Relaxed surfaces of RbNaPrNbO5 (P4/nmm)

Miller indices refer to the conventional cell with roughly a = 5.8 Å, c = 8.4 Å. A slab's termination, or an adsorbate's site, needn't be the most stable one. Unless it was free, the lattice is the bulk crystal's, which may come from another functional.

A (112) slab (6 Na, 6 Nb, 30 O, 6 Pr and 6 Rb atoms), relaxed in r2SCAN with the first 18 atoms held:
54
Lattice="8.2137 0 0 0 11.674 0 0 0 24.2251" pbc="T T F"
O 4.107 4.667 9.618
O 0 7.947 9.728
O 4.107 7.699 9.979
O 2.23 11.306 10.413
O 5.984 11.306 10.413
Nb 4.107 0.041 10.817
Na 0 5.873 10.812
Na 0 0.138 10.913
Rb 2.053 3.005 10.863
Rb 6.16 3.005 10.863
Nb 4.107 5.97 10.908
Pr 2.053 8.842 10.863
Pr 6.16 8.842 10.863
O 2.23 6.378 11.313
O 5.984 6.378 11.313
O 4.107 9.986 11.747
O 0 9.738 11.997
O 4.107 1.343 12.107
O 0 7.653 6.766
O 4.107 11.009 7.075
O 1.677 2.414 7.212
O 6.536 2.414 7.211
O 0 10.817 7.37
Na 4.106 2.919 7.848
Rb 1.983 6.123 7.941
Rb 6.23 6.124 7.941
Na 4.107 8.945 7.876
Pr 2.175 0.004 7.975
Pr 6.039 0.004 7.975
Nb -0.001 2.786 7.974
Nb 0 8.952 8
O 1.916 9.251 8.417
O 6.298 9.251 8.417
O 8.213 4.43 8.825
O 4.107 1.143 9.203
O 8.212 1.549 9.306
O 0.001 4.463 12.42
O 4.107 4.867 12.522
O 0 1.581 12.899
O 1.915 8.434 13.308
O 6.298 8.434 13.308
Pr 2.174 6.007 13.75
Nb 0 8.732 13.725
Nb 0 3.225 13.752
Pr 6.039 6.006 13.75
Na 4.107 8.74 13.848
Rb 1.982 11.56 13.783
Rb 6.231 11.561 13.782
Na 4.106 3.092 13.879
O 0 6.868 14.356
O 1.677 3.597 14.514
O 6.536 3.597 14.514
O 4.107 6.676 14.65
O 0 10.032 14.959

A (112) slab with OH added as an adsorbate (1 H, 6 Na, 6 Nb, 31 O, 6 Pr and 6 Rb atoms, net moment 1 μB), relaxed in r2SCAN with the first 18 atoms held:
56
Lattice="8.2137 0 0 0 11.674 0 0 0 24.2251" pbc="T T F"
O 0 7.653 6.766
O 4.107 11.009 7.075
O 1.677 2.414 7.212
O 6.536 2.414 7.211
O 0 10.817 7.37
Na 4.106 2.919 7.848
Rb 1.983 6.123 7.941
Rb 6.23 6.124 7.941
Na 4.107 8.945 7.876
Pr 2.175 0.004 7.975
Pr 6.039 0.004 7.975
Nb -0.001 2.786 7.974
Nb 0 8.952 8
O 1.916 9.251 8.417
O 6.298 9.251 8.417
O 8.213 4.43 8.825
O 4.107 1.143 9.203
O 8.212 1.549 9.306
O 4.109 4.713 9.341
O 0 7.992 9.74
O 4.105 7.695 9.881
O 2.262 11.317 10.404
O 5.952 11.317 10.405
Na 8.212 5.851 10.594
Nb 4.107 5.947 10.702
Pr 2.034 8.875 10.843
Pr 6.18 8.875 10.844
Nb 4.106 0.079 10.903
Rb 2.05 2.959 10.875
Rb 6.159 2.961 10.867
Na 0.001 0.092 11.005
O 2.222 6.313 11.128
O 5.99 6.32 11.13
O 4.107 9.986 11.776
O 0 9.712 12.015
O 4.106 1.294 12.288
O 4.108 4.955 12.416
O 8.207 4.592 12.542
O 8.2 1.671 12.614
O 1.9 8.317 13.251
O 6.316 8.325 13.259
Pr 1.944 5.848 13.473
Pr 6.267 5.857 13.478
Na 4.105 8.603 13.69
Nb 0.004 8.696 13.718
Nb 8.206 3.054 13.803
Na 4.11 3.177 13.867
Rb 6.3 0.035 14.072
Rb 1.911 0.063 14.107
O 1.777 3.576 14.264
O 6.434 3.593 14.285
O 0.002 6.837 14.388
O 4.103 6.321 14.452
O 0.009 9.937 14.996
O 8.201 1.674 15.362
H 8.156 2.008 16.26

A (112) slab with O added as an adsorbate (6 Na, 6 Nb, 31 O, 6 Pr and 6 Rb atoms), relaxed in r2SCAN with the first 18 atoms held:
55
Lattice="8.2137 0 0 0 11.674 0 0 0 24.2251" pbc="T T F"
O 0 7.653 6.766
O 4.107 11.009 7.075
O 1.677 2.414 7.212
O 6.536 2.414 7.211
O 0 10.817 7.37
Na 4.106 2.919 7.848
Rb 1.983 6.123 7.941
Rb 6.23 6.124 7.941
Na 4.107 8.945 7.876
Pr 2.175 0.004 7.975
Pr 6.039 0.004 7.975
Nb -0.001 2.786 7.974
Nb 0 8.952 8
O 1.916 9.251 8.417
O 6.298 9.251 8.417
O 8.213 4.43 8.825
O 4.107 1.143 9.203
O 8.212 1.549 9.306
O 4.106 4.725 9.302
O 0 7.977 9.733
O 4.106 7.697 9.891
O 2.261 11.313 10.413
O 5.953 11.313 10.413
Na 0 5.883 10.617
Nb 4.107 5.912 10.717
Rb 2.12 2.972 10.812
Rb 6.093 2.973 10.813
Pr 2.05 8.833 10.842
Pr 6.165 8.833 10.842
Nb 4.107 0.078 10.895
Na 0 0.08 11
O 2.251 6.328 11.207
O 5.962 6.328 11.206
O 4.107 10.006 11.802
O 0.002 9.682 12.01
O 4.106 1.281 12.29
O 4.107 4.791 12.306
O 8.212 4.502 12.358
O -0.001 1.524 12.788
O 1.913 8.334 13.272
O 6.304 8.335 13.271
Nb -0.001 3.168 13.629
Pr 2.136 5.889 13.621
Pr 6.079 5.89 13.622
Nb 0.002 8.65 13.706
Na 4.109 8.787 13.725
Rb 1.966 11.58 13.875
Rb 6.248 11.578 13.875
Na 4.106 3.236 14.028
O 0.001 6.758 14.292
O 1.653 3.489 14.421
O 6.561 3.489 14.424
O 4.105 6.817 14.536
O 4.108 5.435 15.029
O 0.001 9.931 14.959

A (112) slab with O added as an adsorbate (6 Na, 6 Nb, 31 O, 6 Pr and 6 Rb atoms), relaxed in r2SCAN with the first 18 atoms held:
55
Lattice="8.2137 0 0 0 11.674 0 0 0 24.2251" pbc="T T F"
O 0 7.653 6.766
O 4.107 11.009 7.075
O 1.677 2.414 7.212
O 6.536 2.414 7.211
O 0 10.817 7.37
Na 4.106 2.919 7.848
Rb 1.983 6.123 7.941
Rb 6.23 6.124 7.941
Na 4.107 8.945 7.876
Pr 2.175 0.004 7.975
Pr 6.039 0.004 7.975
Nb -0.001 2.786 7.974
Nb 0 8.952 8
O 1.916 9.251 8.417
O 6.298 9.251 8.417
O 8.213 4.43 8.825
O 4.107 1.143 9.203
O 8.212 1.549 9.306
O 4.105 4.706 9.331
O 8.212 7.968 9.729
O 4.137 7.661 9.863
O 2.25 11.337 10.419
O 5.95 11.301 10.373
Na 0.02 5.869 10.671
Nb 4.12 5.91 10.726
Rb 2.098 2.971 10.808
Rb 6.117 2.958 10.813
Pr 2.053 8.854 10.828
Pr 6.168 8.863 10.842
Nb 4.116 0.068 10.886
Na 8.126 0.094 11.047
O 5.973 6.312 11.229
O 2.275 6.381 11.22
O 4.089 9.975 11.744
O 0.027 9.683 11.993
O 4.078 1.299 12.251
O 4.088 4.795 12.347
O 0.186 4.519 12.512
O 8.089 1.606 12.78
O 1.909 8.408 13.294
O 6.321 8.363 13.255
Pr 6.049 5.989 13.626
Pr 2.173 6.053 13.604
Na 4.225 3.024 13.736
Nb 8.174 3.144 13.73
Nb 8.194 8.733 13.719
Rb 1.989 11.597 13.712
Na 4.154 8.776 13.789
O 0.005 6.867 14.346
O 1.907 3.424 14.408
O 6.471 3.533 14.393
O 4.128 6.64 14.535
O 0.013 10.011 15.006
O 1.094 2.555 15.317
Rb 7.007 0.554 15.616

A (112) slab with O added as an adsorbate (6 Na, 6 Nb, 31 O, 6 Pr and 6 Rb atoms, net moment 2 μB), relaxed in r2SCAN with the first 18 atoms held:
55
Lattice="8.2137 0 0 0 11.674 0 0 0 24.2251" pbc="T T F"
O 0 7.653 6.766
O 4.107 11.009 7.075
O 1.677 2.414 7.212
O 6.536 2.414 7.211
O 0 10.817 7.37
Na 4.106 2.919 7.848
Rb 1.983 6.123 7.941
Rb 6.23 6.124 7.941
Na 4.107 8.945 7.876
Pr 2.175 0.004 7.975
Pr 6.039 0.004 7.975
Nb -0.001 2.786 7.974
Nb 0 8.952 8
O 1.916 9.251 8.417
O 6.298 9.251 8.417
O 8.213 4.43 8.825
O 4.107 1.143 9.203
O 8.212 1.549 9.306
O 4.103 4.701 9.397
O 0.001 7.985 9.736
O 4.123 7.678 9.877
O 2.25 11.327 10.409
O 5.948 11.307 10.377
Na 0.016 5.857 10.617
Nb 4.123 5.957 10.739
Pr 2.035 8.883 10.84
Pr 6.182 8.89 10.843
Nb 4.109 0.078 10.891
Rb 6.156 2.937 10.878
Rb 2.054 2.97 10.862
Na 8.145 0.103 11.044
O 6.008 6.313 11.163
O 2.241 6.355 11.188
O 4.093 9.971 11.739
O 0.015 9.701 12.006
O 4.066 1.323 12.236
O 4.125 5.016 12.489
O 8.194 1.724 12.586
O 0.048 4.691 12.631
O 6.327 8.317 13.252
O 1.893 8.387 13.306
Pr 6.285 5.891 13.517
Pr 1.976 5.958 13.531
Na 4.14 8.71 13.694
Nb 8.188 8.774 13.74
Rb 1.938 0.072 13.848
Nb 0.007 3.076 13.796
Na 4.164 3.114 13.784
O 1.903 3.579 14.186
O 6.443 3.512 14.314
O 4.138 6.426 14.518
O 0.004 6.931 14.451
O 8.176 10.051 15.012
O 0.597 2.133 15.397
Rb 6.803 0.499 15.829

A (112) slab with O2H added as an adsorbate (1 H, 6 Na, 6 Nb, 32 O, 6 Pr and 6 Rb atoms, net moment 1 μB), relaxed in r2SCAN with the first 18 atoms held:
57
Lattice="8.2137 0 0 0 11.674 0 0 0 24.2251" pbc="T T F"
O 0 7.653 6.766
O 4.107 11.009 7.075
O 1.677 2.414 7.212
O 6.536 2.414 7.211
O 0 10.817 7.37
Na 4.106 2.919 7.848
Rb 1.983 6.123 7.941
Rb 6.23 6.124 7.941
Na 4.107 8.945 7.876
Pr 2.175 0.004 7.975
Pr 6.039 0.004 7.975
Nb -0.001 2.786 7.974
Nb 0 8.952 8
O 1.916 9.251 8.417
O 6.298 9.251 8.417
O 8.213 4.43 8.825
O 4.107 1.143 9.203
O 8.212 1.549 9.306
O 4.11 4.724 9.276
O 0.001 7.973 9.734
O 4.087 7.687 9.872
O 2.266 11.309 10.404
O 5.953 11.319 10.409
Nb 4.105 5.907 10.689
Na 8.196 5.855 10.665
Rb 2.097 2.97 10.807
Rb 6.117 2.958 10.798
Pr 2.051 8.846 10.837
Pr 6.166 8.849 10.838
Nb 4.107 0.066 10.902
Na 0.013 0.074 10.997
O 2.243 6.302 11.189
O 5.953 6.359 11.174
O 4.114 9.995 11.793
O 0.003 9.693 12.002
O 4.11 1.267 12.303
O 4.132 4.765 12.271
O 7.995 4.432 12.484
O 0.035 1.576 12.734
O 1.929 8.356 13.249
O 6.313 8.368 13.269
Pr 2.187 5.949 13.584
Pr 6.061 5.977 13.564
Nb 0.06 3.097 13.726
Na 4.06 3.068 13.736
Nb 0.024 8.656 13.698
Na 4.11 8.681 13.814
Rb 6.269 11.519 13.967
Rb 1.942 11.63 14.097
O 1.803 3.499 14.206
O 0.02 6.778 14.276
O 6.396 3.593 14.482
O 4.106 6.553 14.502
O 0.032 9.9 14.981
H 6.333 3.1 15.342
O 8.059 1.844 15.559
O 6.93 1.791 16.238

A (112) slab with O2H added as an adsorbate (1 H, 6 Na, 6 Nb, 32 O, 6 Pr and 6 Rb atoms, net moment 1 μB), relaxed in r2SCAN with the first 18 atoms held:
57
Lattice="8.2137 0 0 0 11.674 0 0 0 24.2251" pbc="T T F"
O 0 7.653 6.766
O 4.107 11.009 7.075
O 1.677 2.414 7.212
O 6.536 2.414 7.211
O 0 10.817 7.37
Na 4.106 2.919 7.848
Rb 1.983 6.123 7.941
Rb 6.23 6.124 7.941
Na 4.107 8.945 7.876
Pr 2.175 0.004 7.975
Pr 6.039 0.004 7.975
Nb -0.001 2.786 7.974
Nb 0 8.952 8
O 1.916 9.251 8.417
O 6.298 9.251 8.417
O 8.213 4.43 8.825
O 4.107 1.143 9.203
O 8.212 1.549 9.306
O 4.102 4.715 9.354
O 8.213 7.991 9.743
O 4.107 7.698 9.897
O 2.262 11.316 10.411
O 5.957 11.308 10.398
Na 0.001 5.848 10.602
Nb 4.105 5.945 10.718
Pr 2.034 8.864 10.844
Pr 6.177 8.871 10.848
Nb 4.116 0.081 10.89
Rb 2.052 2.964 10.888
Rb 6.171 2.968 10.904
Na 8.204 0.094 10.999
O 2.221 6.323 11.147
O 5.991 6.312 11.145
O 4.105 9.995 11.79
O 0.001 9.713 12.024
O 4.124 1.302 12.265
O 4.097 4.955 12.429
O 0.048 1.659 12.631
O 0.004 4.609 12.561
O 1.888 8.331 13.271
O 6.308 8.319 13.258
Pr 6.271 5.842 13.491
Pr 1.932 5.856 13.498
Na 4.105 8.591 13.716
Nb 8.197 8.708 13.734
Nb 0.008 3.053 13.82
Rb 1.998 11.595 13.791
Na 4.087 3.184 13.939
Rb 6.271 0.106 14.076
O 6.413 3.537 14.22
O 1.778 3.562 14.285
O 8.205 6.855 14.409
O 4.105 6.311 14.456
O 8.196 9.98 14.989
O 7.942 1.917 15.538
O 0.922 1.206 16.024
H 0.496 0.447 16.447

A (112) slab with O2H added as an adsorbate (1 H, 6 Na, 6 Nb, 32 O, 6 Pr and 6 Rb atoms, net moment 1 μB), relaxed in r2SCAN with the first 18 atoms held:
57
Lattice="8.2137 0 0 0 11.674 0 0 0 24.2251" pbc="T T F"
O 0 7.653 6.766
O 4.107 11.009 7.075
O 1.677 2.414 7.212
O 6.536 2.414 7.211
O 0 10.817 7.37
Na 4.106 2.919 7.848
Rb 1.983 6.123 7.941
Rb 6.23 6.124 7.941
Na 4.107 8.945 7.876
Pr 2.175 0.004 7.975
Pr 6.039 0.004 7.975
Nb -0.001 2.786 7.974
Nb 0 8.952 8
O 1.916 9.251 8.417
O 6.298 9.251 8.417
O 8.213 4.43 8.825
O 4.107 1.143 9.203
O 8.212 1.549 9.306
O 4.101 4.715 9.359
O -0.001 7.989 9.741
O 4.105 7.698 9.902
O 2.264 11.316 10.412
O 5.96 11.308 10.397
Na 8.211 5.844 10.61
Nb 4.101 5.942 10.726
Pr 2.035 8.86 10.844
Nb 4.12 0.083 10.883
Rb 2.048 2.968 10.897
Rb 6.175 2.977 10.916
Pr 6.176 8.867 10.851
Na 8.203 0.095 10.998
O 2.217 6.325 11.154
O 5.986 6.315 11.152
O 4.107 10 11.793
O 0 9.716 12.02
O 4.127 1.307 12.255
O 4.092 4.951 12.433
O 0.056 1.653 12.641
O 0.004 4.603 12.576
O 1.886 8.341 13.274
O 6.314 8.334 13.264
Pr 6.275 5.842 13.497
Pr 1.922 5.853 13.507
Na 4.108 8.586 13.72
Nb 8.2 8.726 13.739
Rb 2.043 11.56 13.726
Nb 0 3.033 13.846
Rb 6.233 0.087 14.021
Na 4.083 3.193 13.961
O 6.406 3.549 14.221
O 1.758 3.563 14.32
O 8.203 6.874 14.412
O 4.102 6.311 14.459
O 8.199 10.017 14.986
O 7.843 1.865 15.523
O 0.775 1.033 15.91
H 0.346 0.163 16.008

A (112) slab (6 Na, 6 Nb, 30 O, 6 Pr and 6 Rb atoms), relaxed in r2SCAN with the first 18 atoms held:
54
Lattice="8.2137 0 0 0 11.674 0 0 0 24.2251" pbc="T T F"
O 0 7.653 6.766
O 4.107 11.009 7.075
O 1.677 2.414 7.212
O 6.536 2.414 7.211
O 0 10.817 7.37
Na 4.106 2.919 7.848
Rb 1.983 6.123 7.941
Rb 6.23 6.124 7.941
Na 4.107 8.945 7.876
Pr 2.175 0.004 7.975
Pr 6.039 0.004 7.975
Nb -0.001 2.786 7.974
Nb 0 8.952 8
O 1.916 9.251 8.417
O 6.298 9.251 8.417
O 8.213 4.43 8.825
O 4.107 1.143 9.203
O 8.212 1.549 9.306
O 4.107 4.728 9.281
O 0 7.979 9.736
O 4.107 7.688 9.881
O 2.261 11.315 10.415
O 5.952 11.315 10.415
Na 0 5.881 10.623
Nb 4.107 5.903 10.703
Rb 2.112 2.973 10.79
Rb 6.102 2.974 10.792
Pr 2.052 8.837 10.842
Pr 6.162 8.838 10.842
Nb 4.107 0.073 10.898
Na 0 0.099 11.027
O 2.258 6.33 11.193
O 5.956 6.331 11.193
O 4.107 10.006 11.808
O 0 9.689 12.011
O 4.106 1.277 12.297
O 0.001 4.398 12.28
O 4.107 4.742 12.28
O 0 1.505 12.893
O 1.913 8.351 13.265
O 6.299 8.352 13.265
Nb 0.001 3.189 13.649
Pr 2.169 5.918 13.592
Pr 6.045 5.918 13.592
Nb 0 8.64 13.704
Na 4.106 3.079 13.836
Na 4.106 8.642 13.818
Rb 1.98 11.504 13.864
Rb 6.234 11.505 13.866
O -0.001 6.754 14.257
O 1.674 3.566 14.415
O 6.542 3.566 14.414
O 4.107 6.522 14.509
O 0 9.901 14.979
